Relaxed point defects in GeO2 (I-42d)

Each is one defect in a periodic cell, named by the atoms that it adds and removes. Nearby atoms may have rearranged, and its site needn't be the most stable one. Unless it was free, the lattice is the bulk crystal's, which may come from another functional.

Mn in place of one Ge atom (Ge15MnO32, charge +3), relaxed in r2SCAN:
48
Lattice="-10.1077 0 0 0 -10.1077 0 -5.0539 -5.0539 7.5221" pbc="T T T"
Ge -5.055 -10.107 0.069
O -9.554 -8.901 0.912
O -4.2 -8.844 0.93
O -5.835 -6.326 0.936
O -0.815 -6.314 0.899
O -9.3 -3.784 0.896
O -4.265 -3.793 0.942
O -5.9 -1.278 0.915
O -10.697 -1.216 0.906
Ge -5.091 -2.543 1.85
Ge -5.007 -7.567 1.853
Ge -10.197 -7.425 2.014
Ge -10.022 -2.669 2.01
O -8.745 -6.818 2.73
O -11.461 -3.292 2.744
O -3.848 -11.795 2.778
O -6.251 -8.424 2.778
O -3.769 -6.783 2.84
O -6.328 -3.323 2.843
O -8.84 -11.828 2.862
O -11.355 -8.365 2.899
Ge -2.594 -12.559 3.718
Ge -7.51 -7.661 3.709
Ge -7.514 -12.57 3.799
Ge -2.6 -7.642 3.816
O -6.785 -6.322 4.642
O -3.326 -3.788 4.647
O -11.841 -11.38 4.68
O -6.744 -11.323 4.744
O -3.368 -8.898 4.748
O -8.374 -8.84 4.67
O -11.872 -6.403 4.794
O -8.361 -3.711 4.758
Ge -7.736 -5.147 5.496
Ge -12.489 -4.956 5.517
Ge -12.616 -10.141 5.673
Ge -7.598 -10.076 5.668
O -11.371 -14.341 6.629
O -13.884 -10.953 6.604
O -8.838 -10.902 6.586
O -11.369 -9.313 6.583
O -6.323 -9.263 6.589
O -8.842 -5.864 6.623
O -13.967 -5.625 6.596
O -6.282 -4.482 6.604
Ge -10.106 -10.11 7.519
Ge -5.053 -10.106 7.452
Mn -5.07 -5.055 7.516

Mn in place of one Ge atom (Ge15MnO32, charge -1, atomic moments summing to 3.8 μB), relaxed in r2SCAN:
48
Lattice="-10.1077 0 0 0 -10.1077 0 -5.0539 -5.0539 7.5221" pbc="T T T"
Mn -10.097 -10.107 0.031
Ge -5.049 -10.107 0.089
O -9.175 -8.65 0.727
O -0.924 -1.451 0.721
O -5.795 -6.329 0.942
O -0.796 -6.267 0.893
O -9.321 -3.845 0.902
O -4.317 -3.78 0.951
O -5.858 -1.241 1.046
O -4.249 -8.865 1.055
Ge -10.002 -7.528 1.755
Ge -10.222 -2.579 1.757
Ge -5.001 -7.547 1.945
Ge -5.114 -2.558 1.946
O -8.986 -11.901 2.77
O -11.238 -8.314 2.765
O -8.812 -6.69 2.786
O -3.692 -6.746 2.813
O -11.421 -3.414 2.777
O -6.427 -3.359 2.808
O -3.85 -11.961 2.946
O -6.272 -8.253 2.936
Ge -12.504 -7.551 3.718
Ge -7.719 -2.558 3.721
Ge -7.589 -7.445 3.799
Ge -12.637 -2.664 3.801
O -6.897 -11.347 4.571
O -3.216 -8.871 4.568
O -11.826 -11.461 4.677
O -8.399 -8.761 4.669
O -11.769 -6.331 4.747
O -8.445 -3.783 4.749
O -6.821 -6.209 4.786
O -3.288 -3.907 4.787
Ge -12.611 -10.146 5.55
Ge -7.608 -10.068 5.548
Ge -12.595 -5.143 5.787
Ge -7.608 -4.965 5.787
O -13.917 -10.897 6.46
O -8.835 -10.851 6.547
O -11.378 -9.359 6.539
O -6.3 -9.316 6.455
O -11.308 -14.357 6.619
O -8.886 -5.858 6.635
O -6.488 -14.245 6.816
O -13.698 -5.97 6.834
Ge -5.057 -10.107 7.425
Ge -10.109 -10.105 7.505

Mn in place of one Ge atom (Ge15MnO32, atomic moments summing to 2.9 μB), loosely relaxed in r2SCAN:
48
Lattice="-10.1077 0 0 0 -10.1077 0 -5.0539 -5.0539 7.5221" pbc="T T T"
Ge -5.052 -10.106 0.027
Ge -5.055 -5.053 0.003
Mn -10.101 -10.116 0.115
O -9.206 -8.788 0.898
O -5.817 -6.334 0.943
O -0.755 -6.326 0.898
O -9.36 -3.791 0.909
O -4.295 -3.775 0.95
O -0.906 -1.329 0.888
O -4.217 -8.866 0.963
O -5.894 -1.242 0.952
Ge -4.993 -7.577 1.884
Ge -10.022 -7.544 1.855
Ge -10.203 -2.569 1.858
Ge -5.122 -2.527 1.882
O -8.947 -11.902 2.832
O -11.274 -8.314 2.836
O -3.716 -6.76 2.785
O -8.767 -6.743 2.8
O -11.464 -3.365 2.798
O -6.4 -3.345 2.78
O -3.877 -11.851 2.856
O -6.241 -8.362 2.853
Ge -12.566 -7.534 3.75
Ge -7.653 -2.57 3.749
Ge -7.534 -7.573 3.752
Ge -2.583 -2.533 3.755
O -11.849 -11.367 4.641
O -8.37 -8.849 4.64
O -6.841 -11.403 4.658
O -3.269 -8.809 4.659
O -6.768 -6.33 4.738
O -3.344 -3.779 4.739
O -11.836 -6.279 4.75
O -8.373 -3.826 4.755
Ge -12.615 -10.094 5.592
Ge -7.601 -10.117 5.592
Ge -7.593 -5.105 5.693
Ge -12.614 -5.001 5.689
O -13.891 -10.88 6.519
O -6.321 -9.332 6.515
O -11.322 -14.316 6.588
O -8.846 -10.884 6.574
O -11.365 -9.326 6.568
O -8.881 -5.895 6.599
O -6.349 -14.464 6.699
O -13.846 -5.757 6.704
Ge -5.055 -10.109 7.46

Mn in place of one Ge atom (Ge15MnO32, charge +2, atomic moments summing to 1 μB), relaxed in r2SCAN:
48
Lattice="-10.1077 0 0 0 -10.1077 0 -5.0539 -5.0539 7.5221" pbc="T T T"
Mn -10.104 -10.102 0
Ge -5.047 -10.096 0.045
Ge -5.051 -5.046 -0.001
O -4.212 -8.835 0.935
O -5.838 -6.316 0.936
O -0.814 -6.315 0.911
O -9.293 -3.786 0.915
O -4.26 -3.779 0.937
O -5.886 -1.261 0.916
O -0.64 -1.196 0.937
O -9.479 -8.907 0.952
Ge -5.023 -7.565 1.86
Ge -5.078 -2.525 1.851
Ge -10.188 -7.487 1.966
Ge -10.025 -2.605 1.961
O -8.783 -6.824 2.748
O -11.429 -3.269 2.746
O -3.825 -11.792 2.775
O -6.278 -8.409 2.777
O -3.785 -6.781 2.847
O -6.315 -3.306 2.84
O -8.826 -11.826 2.865
O -11.376 -8.366 2.886
Ge -2.572 -12.565 3.716
Ge -7.532 -7.636 3.717
Ge -7.516 -12.578 3.805
Ge -2.589 -7.62 3.815
O -3.317 -3.778 4.646
O -11.847 -11.367 4.686
O -6.741 -11.328 4.749
O -8.367 -8.838 4.681
O -6.784 -6.322 4.652
O -3.365 -8.876 4.751
O -11.881 -6.379 4.794
O -8.331 -3.724 4.771
Ge -7.662 -5.123 5.56
Ge -12.539 -4.964 5.563
Ge -12.628 -10.128 5.673
Ge -7.583 -10.074 5.67
O -6.245 -14.516 6.577
O -11.362 -14.336 6.612
O -13.891 -10.939 6.607
O -8.837 -10.891 6.586
O -11.371 -9.309 6.584
O -6.319 -9.265 6.604
O -8.832 -5.854 6.621
O -13.959 -5.678 6.577
Ge -5.053 -10.103 7.485

Mn in place of one Ge atom (Ge39MnO80, charge +1, atomic moments summing to 1.9 μB), relaxed in r2SCAN:
120
Lattice="10.1077 5.0539 -7.5221 -5.0539 10.1077 -7.5221 10.1077 5.0539 7.5221" pbc="T T T"
O 6.337 13.432 -12.214
Ge 2.51 12.646 -11.271
Ge 7.61 12.639 -11.261
O 1.735 11.364 -10.35
O 6.793 11.371 -10.35
O 3.317 13.903 -10.343
O 8.387 13.908 -10.329
Ge 2.529 10.104 -9.401
Ge 7.576 10.106 -9.4
Ge 7.582 15.165 -9.388
O 1.254 9.318 -8.47
O 6.315 9.311 -8.464
O 3.789 10.901 -8.463
O 8.841 10.902 -8.464
O 6.317 14.366 -8.461
O 11.371 14.365 -8.461
O 8.846 15.961 -8.456
O -1.278 10.905 -8.434
Ge 0.007 10.102 -7.509
Ge 5.052 10.106 -7.524
Ge 10.111 10.112 -7.538
Ge 10.109 15.159 -7.522
O 5.85 6.32 -6.578
O 10.813 6.281 -6.596
O -0.796 8.839 -6.583
O 4.258 8.843 -6.586
O 9.31 8.822 -6.619
O 0.795 11.372 -6.58
O 5.854 11.367 -6.589
O 10.896 11.356 -6.574
O 4.258 13.897 -6.587
O 9.314 13.894 -6.585
O 10.904 16.421 -6.582
O 14.454 18.971 -6.612
Ge 5.057 12.632 -5.659
Ge 0.005 7.576 -5.643
Ge 5.049 7.586 -5.642
Ge 10.061 7.613 -5.602
Ge 10.111 12.635 -5.646
Ge 10.11 17.684 -5.649
Ge 15.206 17.651 -5.602
O 6.321 3.324 -4.715
O -1.26 6.787 -4.7
O 3.79 6.788 -4.703
O 8.823 6.782 -4.685
O 11.387 8.343 -4.729
O 1.263 8.374 -4.703
O 6.313 8.375 -4.698
O -1.268 11.837 -4.716
O 3.802 11.826 -4.717
O 8.849 11.842 -4.698
O 13.9 11.841 -4.7
O 6.311 13.425 -4.701
O 11.37 13.425 -4.701
O 8.844 16.902 -4.7
O 13.88 16.924 -4.725
Ge 2.526 7.58 -3.762
Ge 12.649 7.568 -3.752
Ge 2.53 12.603 -3.788
Ge 7.57 12.617 -3.775
Ge 12.634 12.633 -3.762
Ge 7.55 7.577 -3.736
O -1.731 3.785 -2.808
O 3.32 3.792 -2.823
O 1.733 6.316 -2.822
O 6.772 6.304 -2.808
O 11.842 6.309 -2.825
O 3.319 8.841 -2.819
O 8.367 8.841 -2.822
O 13.424 8.846 -2.826
O 1.732 11.365 -2.827
O 6.784 11.374 -2.81
O 11.843 11.368 -2.824
O 16.926 11.387 -2.799
O 3.324 13.875 -2.835
O 8.347 13.878 -2.799
O 13.426 13.898 -2.822
Ge 7.579 5.05 -1.865
Ge 2.531 5.058 -1.882
Ge 2.522 10.102 -1.882
Ge 7.584 10.109 -1.876
Ge 12.633 10.11 -1.879
Ge 17.656 10.062 -1.923
Ge 7.62 15.206 -1.927
O 13.91 10.896 -0.95
O 1.267 4.257 -0.944
O 6.315 4.253 -0.933
O 3.79 5.85 -0.939
O 8.844 5.849 -0.938
O 6.319 9.312 -0.942
O 11.373 9.314 -0.94
O 16.446 9.313 -0.906
O 18.986 10.812 -0.925
O 3.786 10.903 -0.943
O 8.845 10.905 -0.94
O 6.296 14.452 -0.923
Ge 5.051 5.054 0
Ge 10.107 5.053 -0.001
Ge 5.048 10.098 -0.016
Ge 10.109 10.109 -0.002
Ge 15.156 10.113 0.013
Mn 5.058 15.156 -0.003
O 4.256 3.789 0.937
O 5.847 6.315 0.941
O 10.903 6.315 0.939
O 9.308 8.846 0.93
O 14.368 8.841 0.937
O 4.263 8.851 0.944
O 5.849 11.382 0.911
O 10.904 11.37 0.938
Ge 5.052 2.53 1.874
Ge 5.05 7.577 1.877
Ge 10.104 7.582 1.863
O 6.317 3.313 2.823
O 8.851 6.79 2.821
O 6.312 8.37 2.824
O 11.359 8.389 2.805
Ge 7.592 7.596 3.747
Ge 12.631 7.611 3.734
O 11.838 6.336 4.683
